Relaxed structures: R-3m Ti5Al2C3(0001) on Fm-3m SrS(100)

16 cells of Ti5Al2C3(0001) on 7 of SrS(100), with [1-210] along [001]; the film is strained by −0.6% and −1.6% in the plane and +0.7% along its normal. The learned potential PET-MAD placed the film on the substrate, for up to three pairs of terminations. DFT then relaxed up to 6 Å on each side of the interface, with the rest of the substrate held and the rest of the film rigid, and the same atoms of each slab alone.

The strained slab of R-3m Ti5Al2C3(0001) alone (32 Al, 48 C and 80 Ti atoms), relaxed in r2SCAN+rVV10:
160
Lattice="4.2603 4.2603 0 -17.041 12.7808 0 0 0 28" pbc="T T F"
Ti -0.319 0.324 7.087
Ti 1.812 2.454 7.088
Ti -1.117 3.253 7.088
Ti -4.046 4.052 7.088
Ti 1.013 5.383 7.087
Ti -1.916 6.182 7.088
Ti -4.845 6.981 7.088
Ti -7.774 7.78 7.088
Ti -10.703 8.578 7.088
Ti -2.715 9.111 7.087
Ti -5.644 9.91 7.087
Ti -8.573 10.709 7.088
Ti -11.502 11.507 7.087
Ti -14.431 12.306 7.087
Ti -9.372 13.637 7.087
Ti -12.301 14.436 7.088
C 0.122 2.013 8.133
C -2.807 2.812 8.133
C 2.252 4.143 8.133
C -0.677 4.942 8.133
C -3.606 5.741 8.133
C -6.535 6.539 8.133
C -9.463 7.338 8.133
C -1.476 7.871 8.133
C -4.404 8.67 8.133
C -7.333 9.468 8.133
C -10.262 10.267 8.133
C -13.191 11.066 8.133
C -8.132 12.397 8.133
C -11.061 13.196 8.134
C -13.99 13.995 8.133
C -11.86 16.125 8.133
Ti -1.565 1.57 9.46
Ti 0.566 3.7 9.46
Ti -2.363 4.499 9.46
Ti -5.292 5.297 9.46
Ti -0.233 6.629 9.46
Ti -3.162 7.427 9.46
Ti -6.091 8.226 9.46
Ti -9.02 9.025 9.46
Ti -11.949 9.824 9.46
Ti -3.961 10.356 9.46
Ti -6.89 11.155 9.46
Ti -9.819 11.954 9.46
Ti -12.748 12.753 9.46
Ti -15.677 13.552 9.46
Ti -10.617 14.883 9.46
Ti -13.546 15.682 9.46
C -0.322 0.327 10.747
C 1.809 2.457 10.747
C -1.12 3.256 10.746
C -4.049 4.054 10.747
C 1.01 5.386 10.747
C -1.919 6.184 10.747
C -4.848 6.983 10.747
C -7.777 7.782 10.747
C -10.706 8.581 10.747
C -2.718 9.113 10.747
C -5.647 9.912 10.747
C -8.576 10.711 10.747
C -11.505 11.51 10.747
C -14.434 12.309 10.747
C -9.375 13.64 10.747
C -12.304 14.439 10.747
Ti 0.12 2.015 11.832
Ti -2.809 2.814 11.832
Ti 2.25 4.145 11.832
Ti -0.679 4.944 11.832
Ti -3.608 5.743 11.832
Ti -6.537 6.541 11.832
Ti -9.466 7.34 11.832
Ti -1.477 7.873 11.832
Ti -4.406 8.672 11.832
Ti -7.335 9.47 11.832
Ti -10.264 10.269 11.832
Ti -13.193 11.068 11.832
Ti -8.134 12.399 11.832
Ti -11.063 13.198 11.832
Ti -13.992 13.997 11.832
Ti -11.862 16.127 11.832
Al -1.567 1.573 14.124
Al 0.563 3.703 14.124
Al -2.366 4.502 14.124
Al -5.295 5.301 14.124
Al -0.235 6.632 14.124
Al -3.164 7.431 14.124
Al -6.093 8.23 14.124
Al -9.022 9.029 14.124
Al -11.951 9.827 14.124
Al -3.963 10.36 14.124
Al -6.892 11.159 14.124
Al -9.821 11.957 14.124
Al -12.75 12.756 14.124
Al -15.679 13.555 14.124
Al -10.62 14.886 14.124
Al -13.549 15.685 14.124
Ti 0.123 2.015 16.38
Ti -2.806 2.814 16.38
Ti 2.253 4.146 16.38
Ti -0.676 4.944 16.38
Ti -3.605 5.743 16.38
Ti -6.534 6.542 16.38
Ti -9.463 7.341 16.38
Ti -1.475 7.873 16.38
Ti -4.404 8.672 16.38
Ti -7.333 9.471 16.38
Ti -10.262 10.27 16.38
Ti -13.191 11.069 16.38
Ti -8.132 12.4 16.38
Ti -11.06 13.199 16.38
Ti -13.989 13.998 16.38
Ti -11.859 16.128 16.38
C -0.319 0.328 17.532
C 1.811 2.458 17.532
C -1.118 3.257 17.532
C -4.047 4.056 17.532
C 1.012 5.387 17.532
C -1.917 6.186 17.532
C -4.846 6.985 17.532
C -7.774 7.783 17.532
C -10.704 8.582 17.532
C -2.716 9.115 17.532
C -5.644 9.914 17.532
C -8.573 10.712 17.532
C -11.502 11.511 17.532
C -14.431 12.31 17.532
C -9.372 13.641 17.532
C -12.301 14.44 17.532
Ti -1.56 1.57 18.7
Ti 0.57 3.7 18.7
Ti -2.359 4.499 18.7
Ti -5.288 5.298 18.7
Ti -0.229 6.629 18.7
Ti -3.158 7.428 18.7
Ti -6.087 8.227 18.7
Ti -9.016 9.025 18.7
Ti -11.945 9.824 18.7
Ti -3.957 10.357 18.7
Ti -6.886 11.156 18.7
Ti -9.814 11.954 18.7
Ti -12.743 12.753 18.7
Ti -15.672 13.552 18.7
Ti -10.613 14.883 18.7
Ti -13.542 15.682 18.7
Al 0.134 2.011 20.943
Al -2.795 2.81 20.943
Al 2.264 4.141 20.943
Al -0.664 4.94 20.943
Al -3.593 5.739 20.943
Al -6.522 6.538 20.943
Al -9.451 7.337 20.943
Al -1.463 7.869 20.943
Al -4.392 8.668 20.943
Al -7.321 9.467 20.943
Al -10.25 10.265 20.943
Al -13.179 11.064 20.943
Al -8.12 12.396 20.943
Al -11.049 13.194 20.943
Al -13.978 13.993 20.943
Al -11.848 16.123 20.943

The interface (32 Al, 48 C, 42 S, 42 Sr and 80 Ti atoms), relaxed in r2SCAN+rVV10:
244
Lattice="4.2603 4.2603 0 -17.041 12.7808 0 0 0 46.08" pbc="T T F"
S 0.004 0.003 7.069
Sr -2.126 2.133 7.115
Sr 2.134 2.133 7.115
S -4.257 4.264 7.069
S 0.004 4.264 7.069
Sr -6.387 6.393 7.115
Sr -2.126 6.393 7.115
S -8.517 8.524 7.069
S -4.257 8.524 7.069
Sr -10.647 10.653 7.115
Sr -6.387 10.653 7.115
S -12.777 12.784 7.069
S -8.517 12.784 7.069
Sr -10.647 14.913 7.115
Sr 0.005 0.004 10.057
S -2.127 2.134 10.072
S 2.133 2.134 10.072
Sr -4.255 4.264 10.057
Sr 0.005 4.264 10.057
S -6.387 6.395 10.072
S -2.127 6.395 10.072
Sr -8.516 8.524 10.057
Sr -4.255 8.524 10.057
S -10.648 10.655 10.072
S -6.387 10.655 10.072
Sr -12.776 12.785 10.057
Sr -8.516 12.785 10.057
S -10.648 14.915 10.072
S 0 0 13.079
Sr -2.13 2.13 13.079
Sr 2.13 2.13 13.079
S -4.26 4.26 13.079
S 0 4.26 13.079
Sr -6.39 6.39 13.079
Sr -2.13 6.39 13.079
S -8.521 8.521 13.079
S -4.26 8.521 13.079
Sr -10.651 10.651 13.079
Sr -6.39 10.651 13.079
S -12.781 12.781 13.079
S -8.521 12.781 13.079
Sr -10.651 14.911 13.079
Sr 0 0 16.091
S -2.13 2.13 16.091
S 2.13 2.13 16.091
Sr -4.26 4.26 16.091
Sr 0 4.26 16.091
S -6.39 6.39 16.091
S -2.13 6.39 16.091
Sr -8.521 8.521 16.091
Sr -4.26 8.521 16.091
S -10.651 10.651 16.091
S -6.39 10.651 16.091
Sr -12.781 12.781 16.091
Sr -8.521 12.781 16.091
S -10.651 14.911 16.091
Sr -2.13 2.13 19.082
Sr 2.123 2.134 19.122
S -4.262 4.258 19.121
S -0.017 4.278 19.1
S 4.257 4.261 19.101
Sr -6.392 6.391 19.085
Sr -2.134 6.39 19.114
S -8.519 8.516 19.096
S -4.242 8.502 19.099
Sr -10.652 10.65 19.085
Sr -6.386 10.643 19.121
S -12.798 12.797 19.084
S -8.503 12.762 19.087
Sr -10.646 14.906 19.079
S -2.148 2.153 22.008
S -6.379 6.38 22.012
S -10.643 10.64 22.029
S -10.648 14.909 22.018
Sr 0.011 4.249 22.077
Sr -4.265 4.26 22.119
Sr 4.26 4.257 22.096
Sr -8.52 8.517 22.087
Sr -4.276 8.534 22.083
Sr -12.766 12.765 22.059
Sr -8.531 12.788 22.077
S 2.094 2.157 22.218
S -6.359 10.612 22.222
S -2.142 6.389 22.449
Al -2.153 6.36 25.024
Al 1.576 2.627 25.219
Al -5.95 10.147 25.162
Al -1.405 3.426 25.347
Al -5.139 7.247 25.325
Al -3.063 9.332 25.335
Al -0.589 0.522 25.417
Al -4.335 4.277 25.407
Al 0.765 5.595 25.355
Al -8.1 8.041 25.404
Al -11.071 8.799 25.374
Al -8.865 10.998 25.37
Al -11.818 11.759 25.398
Al -14.757 12.472 25.391
Al -9.653 13.844 25.378
Al -12.538 14.686 25.394
Ti -2.63 4.713 27.534
Ti -5.583 5.517 27.539
Ti -0.518 6.826 27.532
Ti -3.434 7.627 27.534
Ti -6.377 8.449 27.549
Ti -4.255 10.572 27.549
Ti -1.84 1.775 27.559
Ti 0.299 3.894 27.573
Ti -9.316 9.249 27.581
Ti -12.234 10.044 27.598
Ti -7.171 11.365 27.561
Ti -10.11 12.166 27.597
Ti -13.032 12.965 27.612
Ti -15.946 13.766 27.582
Ti -10.893 15.088 27.587
Ti -13.831 15.88 27.581
C -0.159 2.222 28.743
C -3.094 3.028 28.712
C 1.972 4.353 28.742
C -0.951 5.146 28.719
C -3.886 5.948 28.707
C -6.823 6.757 28.716
C -9.747 7.551 28.735
C -1.755 8.081 28.706
C -4.68 8.874 28.715
C -7.617 9.68 28.735
C -10.548 10.482 28.761
C -13.475 11.278 28.768
C -8.412 12.606 28.753
C -11.345 13.408 28.768
C -14.272 14.206 28.762
C -12.144 16.338 28.752
Ti -0.605 0.539 29.887
Ti 1.523 2.671 29.894
Ti -1.408 3.469 29.872
Ti -4.331 4.265 29.857
Ti 0.726 5.602 29.872
Ti -2.2 6.394 29.859
Ti -5.127 7.192 29.861
Ti -8.056 7.99 29.875
Ti -10.985 8.786 29.892
Ti -2.998 9.321 29.861
Ti -5.923 10.117 29.873
Ti -8.852 10.919 29.892
Ti -11.787 11.72 29.908
Ti -14.72 12.52 29.902
Ti -9.654 13.847 29.903
Ti -12.586 14.654 29.902
Al -1.838 1.771 32.163
Al 0.292 3.901 32.163
Al -2.637 4.7 32.163
Al -5.566 5.499 32.163
Al -0.507 6.83 32.163
Al -3.436 7.629 32.163
Al -6.365 8.428 32.163
Al -9.294 9.227 32.163
Al -12.223 10.025 32.163
Al -4.235 10.558 32.163
Al -7.164 11.357 32.163
Al -10.093 12.155 32.163
Al -13.021 12.954 32.163
Al -15.95 13.753 32.163
Al -10.891 15.084 32.163
Al -13.82 15.883 32.163
Ti -0.597 0.53 34.455
Ti 1.533 2.66 34.455
Ti -1.395 3.459 34.455
Ti -4.324 4.258 34.455
Ti 0.735 5.589 34.455
Ti -2.194 6.388 34.455
Ti -5.123 7.187 34.455
Ti -8.052 7.985 34.455
Ti -10.981 8.784 34.455
Ti -2.993 9.317 34.455
Ti -5.922 10.116 34.455
Ti -8.851 10.914 34.455
Ti -11.78 11.713 34.455
Ti -14.709 12.512 34.455
Ti -9.65 13.843 34.455
Ti -12.579 14.642 34.455
C -0.154 2.218 35.543
C -3.083 3.017 35.543
C 1.976 4.348 35.543
C -0.953 5.147 35.543
C -3.882 5.945 35.543
C -6.811 6.744 35.543
C -9.739 7.543 35.543
C -1.751 8.076 35.543
C -4.68 8.874 35.543
C -7.609 9.673 35.543
C -10.538 10.472 35.543
C -13.467 11.271 35.543
C -8.408 12.602 35.543
C -11.337 13.401 35.543
C -14.266 14.2 35.543
C -12.136 16.33 35.543
Ti -1.843 1.776 36.832
Ti 0.287 3.906 36.832
Ti -2.642 4.705 36.832
Ti -5.571 5.504 36.832
Ti -0.512 6.835 36.832
Ti -3.441 7.634 36.832
Ti -6.37 8.433 36.832
Ti -9.299 9.231 36.832
Ti -12.227 10.03 36.832
Ti -4.24 10.563 36.832
Ti -7.168 11.362 36.832
Ti -10.097 12.16 36.832
Ti -13.026 12.959 36.832
Ti -15.955 13.758 36.832
Ti -10.896 15.089 36.832
Ti -13.825 15.888 36.832
C -0.6 0.531 38.153
C 1.53 2.662 38.153
C -1.399 3.46 38.153
C -4.328 4.259 38.153
C 0.731 5.591 38.153
C -2.198 6.389 38.153
C -5.127 7.188 38.153
C -8.056 7.987 38.153
C -10.984 8.786 38.153
C -2.996 9.318 38.153
C -5.925 10.117 38.153
C -8.854 10.916 38.153
C -11.783 11.715 38.153
C -14.712 12.513 38.153
C -9.653 13.845 38.153
C -12.582 14.644 38.153
Ti -0.159 2.221 39.226
Ti -3.088 3.02 39.226
Ti 1.971 4.351 39.226
Ti -0.958 5.15 39.226
Ti -3.887 5.949 39.226
Ti -6.816 6.748 39.226
Ti -9.745 7.547 39.226
Ti -1.757 8.079 39.226
Ti -4.686 8.878 39.226
Ti -7.614 9.677 39.226
Ti -10.543 10.476 39.226
Ti -13.472 11.274 39.226
Ti -8.413 12.606 39.226
Ti -11.342 13.404 39.226
Ti -14.271 14.203 39.226
Ti -12.141 16.333 39.226

The strained slab of R-3m Ti5Al2C3(0001) alone (32 Al, 48 C and 80 Ti atoms), relaxed in r2SCAN+rVV10:
160
Lattice="4.2603 4.2603 0 -17.041 12.7808 0 0 0 28" pbc="T T F"
Al -0.62 0.544 7.056
Al 1.51 2.674 7.055
Al -1.418 3.472 7.055
Al -4.347 4.271 7.056
Al 0.712 5.603 7.055
Al -2.217 6.401 7.056
Al -5.146 7.2 7.055
Al -8.075 7.999 7.055
Al -11.004 8.798 7.055
Al -3.016 9.33 7.055
Al -5.945 10.129 7.056
Al -8.874 10.928 7.055
Al -11.803 11.727 7.055
Al -14.732 12.525 7.055
Al -9.673 13.857 7.056
Al -12.602 14.656 7.056
Ti -1.858 1.781 9.288
Ti 0.272 3.911 9.288
Ti -2.657 4.71 9.288
Ti -5.586 5.508 9.288
Ti -0.527 6.84 9.288
Ti -3.456 7.639 9.288
Ti -6.385 8.437 9.288
Ti -9.313 9.236 9.288
Ti -12.242 10.035 9.288
Ti -4.254 10.568 9.288
Ti -7.184 11.366 9.288
Ti -10.112 12.165 9.288
Ti -13.041 12.964 9.288
Ti -15.97 13.763 9.288
Ti -10.911 15.094 9.288
Ti -13.84 15.893 9.288
C -0.172 2.225 10.456
C -3.101 3.023 10.456
C 1.958 4.355 10.456
C -0.971 5.154 10.456
C -3.899 5.952 10.456
C -6.828 6.751 10.456
C -9.757 7.55 10.456
C -1.769 8.082 10.456
C -4.698 8.881 10.456
C -7.627 9.68 10.456
C -10.556 10.479 10.456
C -13.485 11.278 10.456
C -8.426 12.609 10.456
C -11.355 13.408 10.456
C -14.284 14.207 10.456
C -12.154 16.337 10.456
Ti -0.615 0.538 11.6
Ti 1.515 2.668 11.6
Ti -1.414 3.467 11.6
Ti -4.343 4.265 11.6
Ti 0.716 5.597 11.6
Ti -2.213 6.396 11.6
Ti -5.141 7.194 11.6
Ti -8.07 7.993 11.6
Ti -10.999 8.792 11.6
Ti -3.011 9.324 11.6
Ti -5.94 10.123 11.6
Ti -8.869 10.922 11.6
Ti -11.798 11.721 11.6
Ti -14.727 12.52 11.6
Ti -9.668 13.851 11.6
Ti -12.597 14.65 11.6
Al -1.855 1.776 13.878
Al 0.275 3.907 13.878
Al -2.654 4.705 13.878
Al -5.582 5.504 13.878
Al -0.523 6.836 13.878
Al -3.452 7.634 13.878
Al -6.381 8.433 13.878
Al -9.31 9.232 13.878
Al -12.239 10.031 13.878
Al -4.251 10.563 13.878
Al -7.18 11.362 13.878
Al -10.109 12.161 13.878
Al -13.038 12.96 13.878
Al -15.967 13.758 13.878
Al -10.908 15.09 13.878
Al -13.837 15.889 13.878
Ti -0.613 0.535 16.17
Ti 1.517 2.665 16.17
Ti -1.412 3.464 16.17
Ti -4.341 4.263 16.17
Ti 0.718 5.594 16.17
Ti -2.211 6.393 16.17
Ti -5.14 7.192 16.17
Ti -8.069 7.991 16.17
Ti -10.998 8.79 16.17
Ti -3.01 9.322 16.17
Ti -5.939 10.121 16.17
Ti -8.867 10.92 16.17
Ti -11.796 11.718 16.17
Ti -14.725 12.517 16.17
Ti -9.666 13.849 16.17
Ti -12.595 14.647 16.17
C -0.17 2.223 17.258
C -3.099 3.022 17.258
C 1.96 4.353 17.258
C -0.969 5.152 17.258
C -3.898 5.951 17.258
C -6.827 6.75 17.258
C -9.756 7.548 17.258
C -1.768 8.081 17.258
C -4.697 8.88 17.258
C -7.626 9.678 17.258
C -10.555 10.477 17.258
C -13.484 11.276 17.258
C -8.425 12.607 17.258
C -11.354 13.406 17.258
C -14.282 14.205 17.258
C -12.152 16.335 17.258
Ti -1.86 1.781 18.547
Ti 0.27 3.911 18.547
Ti -2.658 4.71 18.547
Ti -5.587 5.509 18.547
Ti -0.528 6.84 18.547
Ti -3.457 7.639 18.547
Ti -6.386 8.438 18.547
Ti -9.315 9.237 18.547
Ti -12.244 10.036 18.547
Ti -4.256 10.568 18.547
Ti -7.185 11.367 18.547
Ti -10.114 12.166 18.547
Ti -13.043 12.964 18.547
Ti -15.972 13.763 18.547
Ti -10.913 15.095 18.547
Ti -13.842 15.893 18.547
C -0.617 0.537 19.867
C 1.514 2.667 19.867
C -1.415 3.466 19.867
C -4.344 4.264 19.867
C 0.715 5.596 19.867
C -2.214 6.395 19.867
C -5.143 7.193 19.867
C -8.072 7.992 19.867
C -11.001 8.791 19.867
C -3.013 9.324 19.867
C -5.942 10.122 19.867
C -8.871 10.921 19.867
C -11.8 11.72 19.867
C -14.729 12.519 19.867
C -9.67 13.85 19.867
C -12.598 14.649 19.867
Ti -0.176 2.227 20.941
Ti -3.104 3.025 20.941
Ti 1.955 4.357 20.941
Ti -0.974 5.155 20.941
Ti -3.903 5.954 20.941
Ti -6.832 6.753 20.941
Ti -9.761 7.552 20.941
Ti -1.773 8.084 20.941
Ti -4.702 8.883 20.941
Ti -7.631 9.682 20.941
Ti -10.56 10.481 20.941
Ti -13.489 11.28 20.941
Ti -8.43 12.611 20.941
Ti -11.359 13.41 20.941
Ti -14.288 14.209 20.941
Ti -12.158 16.339 20.941

The interface (32 Al, 48 C, 42 S, 42 Sr and 80 Ti atoms), relaxed in r2SCAN+rVV10:
244
Lattice="4.2603 4.2603 0 -17.041 12.7808 0 0 0 46.08" pbc="T T F"
S 0.004 0.003 7.059
Sr -2.126 2.133 7.105
Sr 2.134 2.133 7.105
S -4.257 4.264 7.059
S 0.004 4.264 7.059
Sr -6.387 6.393 7.105
Sr -2.126 6.393 7.105
S -8.517 8.524 7.059
S -4.257 8.524 7.059
Sr -10.647 10.653 7.105
Sr -6.387 10.653 7.105
S -12.777 12.784 7.059
S -8.517 12.784 7.059
Sr -10.647 14.913 7.105
Sr 0.005 0.004 10.046
Sr -4.255 4.264 10.046
Sr 0.005 4.264 10.046
Sr -8.516 8.524 10.046
Sr -4.255 8.524 10.046
Sr -12.776 12.785 10.046
Sr -8.516 12.785 10.046
S -2.127 2.134 10.062
S 2.133 2.134 10.062
S -6.387 6.395 10.062
S -2.127 6.395 10.062
S -10.648 10.655 10.062
S -6.387 10.655 10.062
S -10.648 14.915 10.062
S 0 0 13.068
Sr -2.13 2.13 13.068
Sr 2.13 2.13 13.068
S -4.26 4.26 13.068
S 0 4.26 13.068
Sr -6.39 6.39 13.068
Sr -2.13 6.39 13.068
S -8.521 8.521 13.068
S -4.26 8.521 13.068
Sr -10.651 10.651 13.068
Sr -6.39 10.651 13.068
S -12.781 12.781 13.068
S -8.521 12.781 13.068
Sr -10.651 14.911 13.068
Sr 0 0 16.081
S -2.13 2.13 16.081
S 2.13 2.13 16.081
Sr -4.26 4.26 16.081
Sr 0 4.26 16.081
S -6.39 6.39 16.081
S -2.13 6.39 16.081
Sr -8.521 8.521 16.081
Sr -4.26 8.521 16.081
S -10.651 10.651 16.081
S -6.39 10.651 16.081
Sr -12.781 12.781 16.081
Sr -8.521 12.781 16.081
S -10.651 14.911 16.081
S 0.003 0.002 19.081
Sr -2.136 2.137 19.059
S 0.017 4.243 19.064
S -4.279 4.282 19.066
Sr -6.397 6.401 19.089
Sr -2.131 6.394 19.068
S -8.539 8.539 19.076
S -4.262 8.527 19.076
Sr -10.648 10.654 19.097
Sr -6.391 10.653 19.067
S -12.769 12.767 19.078
S -8.519 12.786 19.097
Sr -14.904 14.908 19.087
Sr -10.652 14.911 19.064
S -2.133 2.129 21.984
Sr -0.021 4.282 22.034
S -2.141 6.406 22.003
S -6.408 10.665 21.982
S -10.64 14.889 21.978
Sr 0.001 0.005 22.073
Sr -4.249 4.255 22.053
Sr -8.51 8.515 22.056
Sr -4.266 8.533 22.064
Sr -12.79 12.789 22.052
Sr -8.517 12.787 22.093
S -6.428 6.44 22.213
S -14.867 14.883 22.241
S -10.64 10.661 22.401
Al -10.636 10.725 24.97
Al -6.839 6.943 25.102
Al -14.381 14.475 25.131
Al -0.253 2.403 25.329
Al -3.136 3.254 25.317
Al 1.979 4.625 25.324
Al -0.975 5.334 25.328
Al -3.925 6.087 25.305
Al -9.713 7.763 25.289
Al -1.705 8.296 25.312
Al -4.705 9.061 25.349
Al -7.649 9.841 25.273
Al -13.538 11.496 25.301
Al -11.373 13.655 25.287
Al -8.457 12.815 25.358
Al -12.197 16.57 25.357
Ti 1.048 1.207 27.53
Ti -1.887 1.999 27.536
Ti 3.165 3.324 27.532
Ti -2.676 4.923 27.547
Ti -5.61 5.722 27.519
Ti -8.531 6.518 27.518
Ti -0.551 7.046 27.548
Ti -3.472 7.845 27.532
Ti -6.409 8.643 27.518
Ti -9.346 9.459 27.512
Ti -12.264 10.26 27.505
Ti -7.2 11.573 27.508
Ti -10.15 12.374 27.507
Ti -13.079 13.193 27.532
Ti -10.938 15.31 27.517
Ti 0.246 4.127 27.558
C -0.642 0.754 28.63
C 1.485 2.887 28.637
C -1.441 3.683 28.644
C -4.373 4.485 28.635
C 0.689 5.814 28.644
C -2.239 6.611 28.639
C -5.168 7.41 28.623
C -8.105 8.216 28.617
C -11.029 9.01 28.608
C -3.037 9.54 28.623
C -5.962 10.333 28.615
C -8.899 11.142 28.609
C -11.836 11.947 28.617
C -14.758 12.74 28.626
C -9.692 14.063 28.609
C -12.628 14.871 28.626
Ti -0.2 2.439 29.918
Ti -3.129 3.241 29.919
Ti 1.933 4.572 29.918
Ti -0.999 5.371 29.922
Ti -3.93 6.169 29.914
Ti -6.857 6.969 29.909
Ti -9.786 7.768 29.904
Ti -1.797 8.302 29.914
Ti -4.726 9.098 29.908
Ti -7.656 9.897 29.904
Ti -10.586 10.698 29.905
Ti -13.513 11.493 29.907
Ti -8.454 12.826 29.9
Ti -11.382 13.625 29.908
Ti -14.312 14.424 29.916
Ti -12.182 16.554 29.91
C 1.043 1.199 31.207
C -1.886 1.998 31.207
C 3.173 3.329 31.207
C 0.244 4.128 31.207
C -2.685 4.927 31.207
C -5.614 5.726 31.207
C -8.543 6.525 31.207
C -0.555 7.057 31.207
C -3.484 7.856 31.207
C -6.413 8.655 31.207
C -9.342 9.454 31.207
C -12.271 10.252 31.207
C -7.212 11.584 31.207
C -10.14 12.383 31.207
C -13.069 13.181 31.207
C -10.939 15.311 31.207
Ti -0.645 0.756 32.3
Ti 1.485 2.887 32.3
Ti -1.444 3.685 32.3
Ti -4.373 4.484 32.3
Ti 0.686 5.816 32.3
Ti -2.243 6.614 32.3
Ti -5.172 7.413 32.3
Ti -8.101 8.212 32.3
Ti -11.03 9.011 32.3
Ti -3.042 9.543 32.3
Ti -5.971 10.342 32.3
Ti -8.9 11.141 32.3
Ti -11.828 11.94 32.3
Ti -14.758 12.738 32.3
Ti -9.698 14.07 32.3
Ti -12.627 14.868 32.3
Al -0.202 2.445 34.592
Al -3.131 3.244 34.592
Al 1.928 4.575 34.592
Al -1.001 5.374 34.592
Al -3.93 6.172 34.592
Al -6.859 6.971 34.592
Al -9.788 7.77 34.592
Al -1.8 8.303 34.592
Al -4.729 9.101 34.592
Al -7.658 9.9 34.592
Al -10.586 10.699 34.592
Al -13.515 11.498 34.592
Al -8.456 12.829 34.592
Al -11.385 13.628 34.592
Al -14.314 14.427 34.592
Al -12.184 16.557 34.592
Ti -0.644 0.755 36.857
Ti 1.486 2.885 36.857
Ti -1.442 3.684 36.857
Ti -4.371 4.483 36.857
Ti 0.688 5.814 36.857
Ti -2.241 6.613 36.857
Ti -5.17 7.412 36.857
Ti -8.099 8.211 36.857
Ti -11.028 9.01 36.857
Ti -3.04 9.542 36.857
Ti -5.969 10.341 36.857
Ti -8.898 11.14 36.857
Ti -11.827 11.939 36.857
Ti -14.756 12.737 36.857
Ti -9.697 14.069 36.857
Ti -12.626 14.867 36.857
C 1.044 1.197 38.01
C -1.885 1.996 38.01
C 3.174 3.327 38.01
C 0.245 4.126 38.01
C -2.684 4.925 38.01
C -5.613 5.724 38.01
C -8.542 6.522 38.01
C -0.554 7.055 38.01
C -3.483 7.854 38.01
C -6.412 8.653 38.01
C -9.341 9.451 38.01
C -12.27 10.25 38.01
C -7.211 11.582 38.01
C -10.14 12.38 38.01
C -13.069 13.179 38.01
C -10.938 15.309 38.01
Ti -0.199 2.438 39.175
Ti -3.128 3.237 39.175
Ti 1.931 4.568 39.175
Ti -0.998 5.367 39.175
Ti -3.927 6.166 39.175
Ti -6.856 6.965 39.175
Ti -9.784 7.763 39.175
Ti -1.797 8.296 39.175
Ti -4.726 9.095 39.175
Ti -7.654 9.894 39.175
Ti -10.583 10.693 39.175
Ti -13.512 11.491 39.175
Ti -8.453 12.823 39.175
Ti -11.382 13.621 39.175
Ti -14.311 14.42 39.175
Ti -12.181 16.55 39.175
